Relaxed structures: TiGeTe4

One point defect at a time was put into a sheet of TiGeTe4: Ti vacancy; Te-on-Ti antisite. The perfect cell has 36 atoms. Its lattice was held, and the atoms relaxed.

A sheet of TiGeTe4, relaxed in r2SCAN:
36
Lattice="11.7648 0 0 0 10.8838 0 0 0 20.3417" pbc="T T F"
Te 1.961 5.832 6.587
Te 5.882 5.832 6.587
Te 9.804 5.832 6.587
Te 1.961 3.409 7.777
Te 5.882 3.409 7.777
Te 9.804 3.409 7.777
Te 0 8.412 8.089
Te 3.922 8.412 8.089
Te 7.843 8.412 8.089
Ti 0 5.409 8.635
Ti 3.922 5.409 8.635
Ti 7.843 5.409 8.635
Te 0 0.796 9.794
Te 3.922 0.796 9.794
Te 7.843 0.796 9.794
Ge 1.961 8.842 9.86
Ge 5.882 8.842 9.86
Ge 9.804 8.842 9.86
Ge 0 3.4 10.481
Ge 3.922 3.4 10.481
Ge 7.843 3.4 10.481
Te 1.961 6.238 10.547
Te 5.882 6.238 10.547
Te 9.804 6.238 10.547
Ti 1.961 10.851 11.707
Ti 5.882 10.851 11.707
Ti 9.804 10.851 11.707
Te 1.961 2.97 12.253
Te 5.882 2.97 12.253
Te 9.804 2.97 12.253
Te 0 8.851 12.565
Te 3.922 8.851 12.565
Te 7.843 8.851 12.565
Te 0 0.39 13.755
Te 3.922 0.39 13.755
Te 7.843 0.39 13.755

A sheet of TiGeTe4, relaxed in PBEsol:
36
Lattice="11.5608 0 0 0 10.6919 0 0 0 20.3417" pbc="T T F"
Te 1.927 5.748 6.655
Te 5.78 5.748 6.655
Te 9.634 5.748 6.655
Te 1.927 3.315 7.875
Te 5.78 3.315 7.875
Te 9.634 3.315 7.875
Te 0 8.249 8.08
Te 3.854 8.249 8.08
Te 7.707 8.249 8.08
Ti 0 5.323 8.666
Ti 3.854 5.323 8.666
Ti 7.707 5.323 8.666
Te 0 0.77 9.751
Te 3.854 0.77 9.751
Te 7.707 0.77 9.751
Ge 1.927 8.719 9.867
Ge 5.78 8.719 9.867
Ge 9.634 8.719 9.867
Ge 0 3.373 10.475
Ge 3.854 3.373 10.475
Ge 7.707 3.373 10.475
Te 1.927 6.116 10.591
Te 5.78 6.116 10.591
Te 9.634 6.116 10.591
Ti 1.927 10.669 11.676
Ti 5.78 10.669 11.676
Ti 9.634 10.669 11.676
Te 1.927 2.903 12.262
Te 5.78 2.903 12.262
Te 9.634 2.903 12.262
Te 0 8.661 12.467
Te 3.854 8.661 12.467
Te 7.707 8.661 12.467
Te 0 0.402 13.687
Te 3.854 0.402 13.687
Te 7.707 0.402 13.687

A neutral Ti vacancy in a sheet of TiGeTe4, 36-atom cell, relaxed in r2SCAN:
35
Lattice="11.7648 0 0 0 10.8838 0 0 0 20.3417" pbc="T T F"
Te 1.961 5.81 6.604
Te 5.89 5.926 6.607
Te 9.797 5.926 6.607
Te 5.812 3.447 7.743
Te 9.875 3.447 7.743
Te 1.961 3.383 7.79
Te 7.843 8.396 8.071
Te 0.085 8.333 8.213
Te 3.836 8.333 8.213
Ti 7.843 5.447 8.608
Ti 0.029 5.404 8.679
Ti 3.893 5.404 8.679
Te 4.144 0.839 9.587
Te 11.543 0.839 9.587
Te 7.843 0.807 9.695
Ge 5.873 8.839 9.872
Ge 9.814 8.839 9.872
Ge 1.961 8.811 10.275
Ge 7.843 3.406 10.4
Ge 0.021 3.316 10.485
Ge 3.901 3.316 10.485
Te 1.961 6.116 10.65
Te 5.888 6.237 10.572
Te 9.798 6.237 10.572
Ti 5.892 0.023 11.656
Ti 9.794 0.023 11.656
Te 5.92 2.961 12.225
Te 9.767 2.961 12.225
Te 1.961 2.908 12.36
Te 4.05 8.875 12.55
Te 7.843 8.868 12.567
Te 11.636 8.875 12.55
Te 3.974 0.428 13.62
Te 11.712 0.428 13.62
Te 7.843 0.375 13.781

A neutral Ti vacancy in a sheet of TiGeTe4, 36-atom cell, relaxed in PBEsol:
35
Lattice="11.5608 0 0 0 10.6919 0 0 0 20.3417" pbc="T T F"
Te 1.927 5.713 6.655
Te 5.773 5.848 6.686
Te 9.641 5.848 6.686
Te 5.708 3.33 7.836
Te 9.707 3.33 7.836
Te 1.927 3.273 7.875
Te 7.707 8.231 8.052
Te 0.1 8.156 8.194
Te 3.754 8.156 8.194
Ti 7.707 5.354 8.624
Ti 0.032 5.301 8.699
Ti 3.822 5.301 8.699
Te 4.023 0.776 9.578
Te 11.391 0.776 9.578
Te 7.707 0.763 9.669
Ge 5.762 8.715 9.882
Ge 9.653 8.715 9.882
Ge 1.927 8.827 10.343
Ge 7.707 3.373 10.366
Ge 0.023 3.276 10.461
Ge 3.831 3.276 10.461
Te 5.778 6.11 10.612
Te 9.636 6.11 10.612
Te 1.927 6.032 10.668
Ti 5.812 0.03 11.635
Ti 9.602 0.03 11.635
Te 5.823 2.897 12.225
Te 9.592 2.897 12.225
Te 1.927 2.859 12.391
Te 3.974 8.686 12.476
Te 7.707 8.684 12.465
Te 11.441 8.686 12.476
Te 0.013 0.474 13.514
Te 3.841 0.474 13.514
Te 7.707 0.393 13.718

A neutral Te-on-Ti antisite in a sheet of TiGeTe4, 36-atom cell, relaxed in r2SCAN:
36
Lattice="11.7648 0 0 0 10.8838 0 0 0 20.3417" pbc="T T F"
Te 1.961 5.775 6.513
Te 5.894 5.798 6.552
Te 9.792 5.798 6.552
Te 5.896 3.36 7.741
Te 9.79 3.36 7.741
Te 1.961 3.381 7.757
Te 0.008 8.366 8.038
Te 3.914 8.366 8.038
Te 7.843 8.375 8.043
Ti 3.945 5.397 8.567
Ti 7.843 5.373 8.602
Ti 11.741 5.397 8.567
Te 3.963 0.82 9.823
Te 7.843 0.754 9.764
Te 11.724 0.82 9.823
Ge 5.867 8.828 9.797
Ge 9.82 8.828 9.797
Ge 1.961 8.952 9.877
Ge 4.027 3.437 10.421
Ge 11.66 3.437 10.421
Te 1.961 6.225 10.421
Ge 7.843 3.356 10.475
Te 5.878 6.223 10.512
Te 9.809 6.223 10.512
Ti 5.929 10.786 11.705
Ti 9.757 10.786 11.705
Te 1.961 0.711 12.08
Te 1.961 3.603 12.236
Te 5.903 2.931 12.26
Te 9.783 2.931 12.26
Te 7.843 8.818 12.444
Te 4.216 8.714 12.684
Te 11.47 8.714 12.684
Te 7.843 0.267 13.796
Te 4.133 0.206 13.973
Te 11.553 0.206 13.973

A neutral Te-on-Ti antisite in a sheet of TiGeTe4, 36-atom cell, relaxed in PBEsol:
36
Lattice="11.5608 0 0 0 10.6919 0 0 0 20.3417" pbc="T T F"
Te 1.927 5.7 6.587
Te 5.78 5.752 6.641
Te 9.634 5.752 6.641
Te 5.787 3.277 7.837
Te 9.627 3.277 7.837
Te 1.927 3.302 7.861
Te 7.707 8.207 8.01
Te 0.038 8.216 8.071
Te 3.816 8.216 8.071
Ti 3.876 5.316 8.607
Ti 7.707 5.287 8.629
Ti 11.538 5.316 8.607
Te 7.707 0.725 9.696
Te 3.894 0.785 9.79
Te 11.52 0.785 9.79
Ge 5.777 8.707 9.785
Ge 9.638 8.707 9.785
Ge 1.927 8.921 10.014
Ge 3.944 3.412 10.433
Ge 11.47 3.412 10.433
Te 1.927 6.147 10.447
Ge 7.707 3.325 10.458
Te 5.781 6.099 10.568
Te 9.633 6.099 10.568
Ti 5.852 10.595 11.655
Ti 9.562 10.595 11.655
Te 1.927 0.737 12.074
Te 5.802 2.828 12.261
Te 9.612 2.828 12.261
Te 1.927 3.637 12.269
Te 7.707 8.598 12.357
Te 4.101 8.488 12.473
Te 11.313 8.488 12.473
Te 7.707 0.263 13.731
Te 4.097 0.127 13.889
Te 11.317 0.127 13.889
